Tetragonal RbAlHf2S6 from first principles

This crystal was derived from RbAlHf2O6 (P4/mmm; itself a randomly generated crystal) by replacing O by S.

VASP relaxed the cell in PBE, with PBE PAW potentials (Al, S, Rb_sv, Hf_pv), a 520 eV cutoff, Gaussian smearing of 0.02 eV. That geometry also served for the hybrid HSE06@PBE (GPAW) and mBJ (VASP). A copy was also relaxed with the machine-learned potential SevenNet-l3i5+D3(BJ).

Computing times, on virtual CPUs of a shared server
Method | k-points | One run
PBE (VASP) | 4×4×6 | not given
mBJ (VASP) | 4×4×6 | not given
HSE06@PBE (GPAW) | 3×3×4 | 2.9 min on 6 CPUs
SevenNet-l3i5+D3(BJ) | n/a | under 1 s on 1 CPU
One run is the wall time to compute the 10-atom cell from scratch, at fixed geometry with those k-points, plus any analysis of its bands, orbitals and charges, which differs between methods.

A machine-learned potential finds that this structure, once disturbed, distorts and gains at least 16 meV per atom. The formation energy's elemental references include the S8 molecule.

The crystal is tetragonal (P4/mmm). Its primitive cell in extended XYZ format, in Å:
10
Lattice="7.2161 0 0 0 7.2161 0 0 0 4.9502" pbc="T T T"
S 3.608 0 2.475
S 5.568 1.648 0
S 1.648 5.568 0
S 0 3.608 2.475
S 1.648 1.648 0
S 5.568 5.568 0
Al 0 0 0
Rb 3.608 3.608 2.475
Hf 0 3.608 0
Hf 3.608 0 0

Hf has 6 S at 2.48 to 2.56 Å; Al has 4 S at 2.33 Å.

Property | Method and value
Band gap (eV) | PBE gives 0.26, HSE06@PBE gives 1.27, mBJ gives 1.20
Formation energy (eV/atom) | PBE gives −1.180, SevenNet-l3i5+D3(BJ) gives −1.342
Volume per atom (Å³) | PBE gives 25.78, SevenNet-l3i5+D3(BJ) gives 24.88
Bulk modulus (GPa) | SevenNet-l3i5+D3(BJ) gives 68

At 0 K, SevenNet-l3i5+D3(BJ) finds a vibration that is very soft or unstable.